Relaxed crystal structures

BaSr3Ti4O12 (I4mm), relaxed in r2SCANh:
{"group": "I4mm", "cell": {"a": 7.822, "c": 7.903}, "sites": [["Ba", "2a", 0, 0, 0.0005], ["Sr", "2a", 0, 0, 0.4959], ["Sr", "4b", 0, 0.5, 0.4965], ["Ti", "8c", 0.2497, 0.2497, 0.744], ["O", "8c", 0.2472, 0.2472, 0.5091], ["O", "8d", 0.2512, 0, 0.2588], ["O", "8d", 0.2527, 0, 0.7564]]}

BaSr3Zr4O12 (I4mm), relaxed in r2SCANh:
{"group": "I4mm", "cell": {"a": 8.283, "c": 8.267}, "sites": [["Ba", "2a", 0, 0, 0.004], ["Sr", "2a", 0, 0, 0.477], ["Sr", "4b", 0, 0.5, 0.5004], ["Zr", "8c", 0.2483, 0.2483, 0.7518], ["O", "8c", 0.2188, 0.2188, 0.5052], ["O", "8d", 0.2518, 0, 0.2282], ["O", "8d", 0.2581, 0, 0.7891]]}

RaSr3Zr4O12 (I4mm), relaxed in r2SCANh:
{"group": "I4mm", "cell": {"a": 8.304, "c": 8.32}, "sites": [["Ra", "2a", 0, 0, 0.0059], ["Sr", "2a", 0, 0, 0.4793], ["Sr", "4b", 0, 0.5, 0.4986], ["Zr", "8c", 0.2484, 0.2484, 0.753], ["O", "8c", 0.2234, 0.2234, 0.5071], ["O", "8d", 0.2519, 0, 0.2377], ["O", "8d", 0.2591, 0, 0.7845]]}

RaSr3Ti4O12 (I4mm), relaxed in r2SCANh:
{"group": "I4mm", "cell": {"a": 7.843, "c": 7.977}, "sites": [["Ra", "2a", 0, 0, 0.0015], ["Sr", "2a", 0, 0, 0.4937], ["Sr", "4b", 0, 0.5, 0.4953], ["Ti", "8c", 0.2494, 0.2494, 0.7429], ["O", "8c", 0.2455, 0.2455, 0.5119], ["O", "8d", 0.252, 0, 0.2613], ["O", "8d", 0.2542, 0, 0.7575]]}

BaCa3Ti4O12 (I4mm), relaxed in r2SCANh:
{"group": "I4mm", "cell": {"a": 7.612, "c": 8.368}, "sites": [["Ba", "2a", 0, 0, 0.0131], ["Ca", "2a", 0, 0, 0.45], ["Ca", "4b", 0, 0.5, 0.4645], ["Ti", "8c", 0.2436, 0.2436, 0.7411], ["O", "8c", 0.2243, 0.2243, 0.5299], ["O", "8d", 0.2517, 0, 0.2618], ["O", "8d", 0.2554, 0, 0.7993]]}

BaCaTi2O6 (I4mm), relaxed in r2SCANh:
{"group": "I4mm", "cell": {"a": 5.502, "c": 8.163}, "sites": [["Ba", "2a", 0, 0, 0], ["Ca", "2a", 0, 0, 0.4585], ["Ti", "4b", 0, 0.5, 0.2423], ["O", "4b", 0, 0.5, 0.0222], ["O", "8c", 0.2443, 0.2443, 0.2714]]}
